Relaxed crystal structures

LuSF (P63/mmc), relaxed in r2SCAN:
{"group": "P6_3/mmc", "cell": {"a": 3.961, "c": 16.411}, "sites": [["Lu", "2a", 0, 0, 0], ["Lu", "2c", "1/3", "2/3", 0.25], ["S", "4f", "1/3", "2/3", 0.0862], ["F", "2b", 0, 0, 0.25], ["F", "2d", "1/3", "2/3", 0.75]]}

YSeF (P4/nmm), relaxed in r2SCAN:
{"group": "P4/nmm", "origin": 2, "cell": {"a": 3.874, "c": 7.081}, "sites": [["Y", "2c", 0.25, 0.25, 0.2148], ["Se", "2c", 0.25, 0.25, 0.6452], ["F", "2a", 0.75, 0.25, 0]]}

YSF (Pnma), relaxed in r2SCAN:
{"group": "Pnma", "cell": {"a": 6.521, "b": 3.731, "c": 8.292}, "sites": [["Y", "4c", 0.2755, 0.25, 0.1086], ["S", "4c", 0.0365, 0.25, 0.8246], ["F", "4c", 0.1244, 0.25, 0.4612]]}

YSF (P-62m), relaxed in r2SCAN:
{"group": "P-62m", "cell": {"a": 6.743, "c": 3.751}, "sites": [["Y", "2c", "1/3", "2/3", 0], ["Y", "1b", 0, 0, 0.5], ["S", "3g", 0.587, 0, 0.5], ["F", "3f", 0.2275, 0, 0]]}
